Relaxed surfaces of GeC2N4 (P-4n2)

Miller indices refer to the conventional cell with roughly a = 7.1 Å, c = 4.9 Å. A slab's termination, or an adsorbate's site, needn't be the most stable one. Unless it was free, the lattice is the bulk crystal's, which may come from another functional.

A (101) slab (12 C, 6 Ge and 24 N atoms), relaxed in r2SCAN with the first 16 atoms held:
42
Lattice="6.9266 0 0 0 8.4192 0 0 0 26.9059" pbc="T T F"
C 1.254 1.583 11.453
C 2.21 5.792 11.453
N 2.048 0.916 12.081
N 1.415 5.125 12.081
N 4.878 0.344 12.476
N 5.512 4.553 12.476
C 4.717 3.73 12.878
C 5.673 7.939 12.878
Ge 3.463 1.232 13.15
Ge 0 5.441 13.15
N 3.811 2.997 13.216
N 6.579 7.207 13.216
N 3.116 0.669 14.825
N 0.348 4.879 14.825
C 2.21 0.094 15.39
C 1.254 4.303 15.39
N 2.814 7.752 8.33
C 2.327 0.45 8.434
N 5.942 1.152 8.411
N 1.874 1.588 8.396
N 6.648 3.933 8.526
N 4.507 5.113 8.52
C 5.571 4.515 8.583
C 5.701 0.133 9.026
Ge 0.288 2.282 9.026
Ge 3.91 6.654 9.313
N 5.466 7.52 9.624
N 0.389 2.19 10.845
N 3.128 6.343 10.892
N 2.15 3.754 15.981
N 1.445 7.788 16.007
N 5.819 0.778 16.142
C 5.354 1.879 16.369
N 4.932 3.011 16.453
Ge 0.095 8.266 17.12
Ge 3.47 3.751 17.213
C 5.147 6.077 17.692
N 4.151 5.367 17.764
N 6.126 6.807 17.757
N 0.888 0.985 18.335
C 1.801 1.798 18.301
N 2.714 2.607 18.439

A (102) slab (20 C, 10 Ge and 40 N atoms), relaxed in r2SCAN with the first 32 atoms held:
70
Lattice="6.9266 0 0 0 14.6566 0 0 0 27.1558" pbc="T T F"
Ge 3.463 5.618 11.142
N 1.415 9.655 11.159
N 5.512 8.998 11.386
N 0.348 0.571 11.474
C 4.717 8.097 11.551
N 3.811 7.301 11.68
C 1.254 14.522 11.863
Ge 0 9.673 12.273
N 2.048 13.71 12.289
N 4.878 13.053 12.517
N 3.116 4.626 12.604
C 5.673 12.152 12.682
N 6.579 11.355 12.811
C 2.21 3.92 12.994
N 1.415 3.109 13.42
Ge 3.463 13.727 13.404
N 5.512 2.451 13.647
N 0.348 8.681 13.735
C 4.717 1.55 13.813
N 3.811 0.754 13.942
C 1.254 7.975 14.125
Ge 0 3.126 14.535
N 2.048 7.163 14.551
N 4.878 6.506 14.778
C 5.673 5.605 14.944
N 3.116 12.736 14.866
N 6.579 4.809 15.073
C 2.21 12.03 15.256
Ge 3.463 7.18 15.665
N 1.415 11.218 15.682
N 5.512 10.561 15.909
N 0.348 2.134 15.997
N 3.469 10.627 7.626
C 4.304 9.773 7.939
N 5.059 8.857 8.193
N 1.606 12.996 8.164
Ge 0.015 8.871 8.505
C 1.231 14.125 8.454
N 0.821 0.606 8.613
N 4.492 13.169 8.628
Ge 3.08 12.053 8.658
N 0.282 7.134 9.144
C 4.72 14.228 9.17
C 1.209 6.493 9.607
N 4.967 0.658 9.66
Ge 6.653 1.269 9.932
N 6.525 3.058 10.025
N 2.044 5.713 10.034
C 5.621 3.865 10.204
N 4.834 4.777 10.3
N 2.884 11.416 10.361
C 2.109 10.576 10.754
N 6.067 13.311 15.971
C 4.713 9.672 16.062
N 3.812 8.871 16.166
C 1.087 1.24 16.348
Ge 6.764 11.687 16.459
N 1.727 0.279 16.724
C 5.284 13.859 16.734
N 2.996 6.414 17.239
N 4.589 14.509 17.485
C 2.851 5.282 17.639
N 2.484 4.206 18.103
Ge 2.876 14.491 18.052
N 0.229 11.81 18.256
C 1.304 12.36 18.45
N 3.371 3.344 18.732
N 2.398 12.854 18.673
C 2.999 2.215 19.042
N 2.776 1.073 19.407

A (001) slab (12 C, 6 Ge and 24 N atoms), relaxed in r2SCAN with the first 14 atoms held:
42
Lattice="6.9266 0 0 0 6.9266 0 0 0 27.1992" pbc="T T F"
Ge 3.463 3.463 11.736
N 4.878 3.116 12.795
N 2.048 3.811 12.795
C 5.673 2.21 12.932
C 1.254 4.717 12.932
N 6.579 1.415 13.07
N 0.348 5.512 13.07
Ge 0 0 14.129
N 1.415 0.348 15.188
N 5.512 6.579 15.188
C 2.21 1.254 15.325
C 4.717 5.673 15.325
N 3.116 2.048 15.463
N 3.811 4.878 15.463
Ge 3.463 3.463 6.695
N 4.668 2.838 7.944
N 2.258 4.088 7.944
C 5.617 2.103 8.086
C 1.31 4.824 8.086
N 6.615 1.413 8.228
N 0.312 5.513 8.228
Ge 0 0 9.315
N 1.432 0.318 10.36
N 5.494 6.609 10.36
C 2.203 1.242 10.525
C 4.723 5.684 10.525
N 3.087 2.055 10.683
N 3.84 4.872 10.683
Ge 3.463 3.463 16.519
N 4.903 3.061 17.541
N 2.024 3.865 17.541
C 5.333 1.975 17.885
C 1.594 4.952 17.885
N 5.772 0.896 18.198
N 1.155 6.031 18.198
Ge 0 0 19.223
N 0.841 1.11 20.42
N 6.085 5.817 20.42
C 2.022 0.836 20.532
C 4.905 6.091 20.532
N 3.234 0.663 20.586
N 3.693 6.263 20.586
